Relaxed structures: In0.375Ga0.625P0.25Sb0.75/GaSb on GaSb(001)

Each layer is strained to the substrate's lattice, and an alloy is one quasirandom cell.

Bulk In0.375Ga0.625P0.25Sb0.75, strained in its (001) plane (10 Ga, 6 In, 4 P and 12 Sb atoms), relaxed in r2SCAN+rVV10:
32
Lattice="8.6394 0 0 0 8.6394 0 0 0 12.1676" pbc="T T T"
Ga 4.262 4.494 0.627
In 4.279 8.505 0.675
In 0.019 4.341 0.755
In 0.024 8.614 0.855
Sb 6.322 4.39 2.323
Sb 2.29 4.39 2.384
Sb 6.41 8.605 2.45
Sb 2.22 8.606 2.501
Ga 6.401 2.192 3.849
Ga 2.223 2.192 3.861
Ga 2.344 6.485 4.022
Ga 6.287 6.482 4.007
Sb 0.005 2.208 5.316
Sb 0.009 6.422 5.31
Sb 4.303 2.138 5.439
P 4.304 6.527 5.433
Ga 4.294 4.481 6.695
Ga 0.053 4.338 6.836
Ga 4.301 8.506 6.924
In 0.037 8.596 7.048
Sb 6.447 4.349 8.171
P 6.324 8.555 8.246
Sb 2.226 4.344 8.327
P 2.334 8.568 8.408
Ga 2.255 2.004 9.684
In 6.409 2.018 9.677
Ga 2.337 6.582 9.833
In 6.309 6.561 9.844
Sb 0.097 2.099 11.227
Sb 0.095 6.533 11.233
P 4.214 6.428 11.343
Sb 4.238 2.236 11.376

A superlattice of the two layers (39 Ga, 9 In, 5 P and 43 Sb atoms), relaxed in r2SCAN:
96
Lattice="8.6394 0 0 0 8.6394 0 0 0 36.5814" pbc="T T T"
In 4.337 0.015 0.721
Ga 4.328 4.316 0.76
In 8.625 8.586 0.787
In 8.627 4.369 0.855
Sb 2.292 4.356 2.425
Sb 6.343 4.355 2.462
Sb 2.193 8.616 2.452
Sb 6.448 8.623 2.502
Ga 2.187 2.159 3.891
Ga 6.451 2.167 3.955
Ga 2.359 6.5 4.003
Ga 6.277 6.498 4.054
Sb 0.024 6.435 5.315
Sb 0.028 2.201 5.41
Sb 4.29 2.119 5.453
P 4.291 6.538 5.456
Ga 4.279 4.475 6.699
Ga 0.058 4.368 6.866
Ga 4.291 8.509 6.95
In 0.045 8.577 7.092
Sb 6.437 4.353 8.178
P 6.32 8.551 8.261
Sb 2.228 4.349 8.352
P 2.339 8.564 8.433
Ga 2.255 2 9.697
In 6.409 2.016 9.684
Ga 2.344 6.587 9.847
In 6.301 6.562 9.857
Sb 0.098 2.081 11.23
Sb 0.098 6.55 11.231
Sb 4.236 2.231 11.384
P 4.21 6.436 11.355
Ga 4.256 4.496 12.784
In 0.026 4.341 12.881
In 4.265 8.506 12.862
In 0.033 8.611 13.048
Sb 6.336 4.395 14.435
Sb 2.275 4.392 14.527
Sb 6.404 8.599 14.62
Sb 2.221 8.603 14.714
Ga 2.219 2.223 16.031
Ga 6.401 2.221 15.959
Ga 6.307 6.447 16.142
Ga 2.318 6.446 16.204
Sb 8.614 2.209 17.447
Sb 8.619 6.446 17.52
Sb 4.331 2.187 17.575
P 4.328 6.46 17.556
Ga 4.328 4.484 18.947
Ga 4.326 8.481 18.908
Ga 8.625 0.017 18.955
Ga 8.626 4.314 19.039
Sb 2.168 8.618 20.448
Sb 2.179 4.349 20.491
Sb 6.454 4.35 20.515
Sb 6.463 8.617 20.471
Ga 2.196 2.153 21.965
Ga 6.437 2.152 21.982
Ga 2.142 6.495 22.018
Ga 6.489 6.494 22.037
Sb 0.001 2.157 23.466
Sb 4.313 2.155 23.539
Sb 0.001 6.486 23.549
Sb 4.311 6.488 23.529
Ga 0.001 0.021 25.033
Ga 0.001 4.303 25.028
Ga 4.316 4.325 25.048
Ga 4.316 8.637 25.053
Sb 2.154 0.006 26.561
Sb 6.483 0.006 26.557
Sb 2.152 4.316 26.565
Sb 6.485 4.316 26.561
Ga 2.155 2.156 28.085
Ga 6.481 2.156 28.084
Ga 2.15 6.486 28.079
Ga 6.487 6.485 28.078
Sb -0.001 2.146 29.609
Sb 4.317 2.155 29.594
Sb 0 6.495 29.611
Sb 4.318 6.485 29.594
Ga 4.318 0.005 31.125
Ga 0.002 4.32 31.099
Ga 4.318 4.315 31.103
Ga 0.001 0.002 31.164
Sb 2.157 4.315 32.619
Sb 6.483 4.314 32.609
Sb 2.178 0.007 32.678
Sb 6.461 0.008 32.67
Ga 6.454 6.452 34.145
Ga 2.157 2.189 34.187
Ga 6.485 2.19 34.175
Ga 2.186 6.453 34.161
Sb 8.632 6.455 35.613
Sb 8.634 2.179 35.708
Sb 4.327 2.265 35.694
Sb 4.328 6.388 35.708
